Relaxed crystal structures

Zr2SnSb3 (P-4m2), relaxed in r2SCAN:
{"group": "P-4m2", "cell": {"a": 4.075, "c": 8.763}, "sites": [["Zr", "2g", 0, 0.5, 0.2647], ["Sn", "1a", 0, 0, 0], ["Sb", "1b", 0.5, 0.5, 0], ["Sb", "2g", 0, 0.5, 0.6142]]}

Nb4SnSiC2 (P-6m2), relaxed in r2SCAN:
{"group": "P-6m2", "cell": {"a": 3.245, "c": 13.078}, "sites": [["Sn", "1e", "2/3", "1/3", 0], ["Nb", "2h", "1/3", "2/3", 0.1774], ["C", "2g", 0, 0, 0.265], ["Nb", "2i", "2/3", "1/3", 0.3561], ["Si", "1d", "1/3", "2/3", 0.5]]}

Nb4SnB2S (P-6m2), relaxed in r2SCAN:
{"group": "P-6m2", "cell": {"a": 3.335, "c": 12.728}, "sites": [["Sn", "1e", "2/3", "1/3", 0], ["Nb", "2h", "1/3", "2/3", 0.1787], ["B", "2g", 0, 0, 0.2695], ["Nb", "2i", "2/3", "1/3", 0.3649], ["S", "1d", "1/3", "2/3", 0.5]]}

Ti2Mo2SnC3 (P3m1), relaxed in r2SCAN:
{"group": "P3m1", "cell": {"a": 3.077, "c": 11.994}, "sites": [["Sn", "1b", "1/3", "2/3", 0], ["Mo", "1a", 0, 0, 0.1924], ["C", "1b", "1/3", "2/3", 0.2898], ["Ti", "1c", "2/3", "1/3", 0.3962], ["C", "1a", 0, 0, 0.5002], ["Ti", "1b", "1/3", "2/3", 0.6042], ["C", "1c", "2/3", "1/3", 0.7109], ["Mo", "1a", 0, 0, 0.806]]}

Nb3SnBP (R3m), relaxed in r2SCAN:
{"group": "R3m", "cell": {"a": 3.313, "c": 30.852}, "sites": [["Nb", "3a", 0, 0, 0.0733], ["Nb", "3a", 0, 0, 0.8189], ["Nb", "3a", 0, 0, 0.927], ["Sn", "3a", 0, 0, 0.6664], ["B", "3a", 0, 0, 0.4454], ["P", "3a", 0, 0, 0.209]]}

Zr4SnN2S (P-6m2), relaxed in r2SCAN:
{"group": "P-6m2", "cell": {"a": 3.369, "c": 13.186}, "sites": [["Sn", "1e", "2/3", "1/3", 0], ["Zr", "2h", "1/3", "2/3", 0.1811], ["N", "2g", 0, 0, 0.2705], ["Zr", "2i", "2/3", "1/3", 0.3617], ["S", "1d", "1/3", "2/3", 0.5]]}
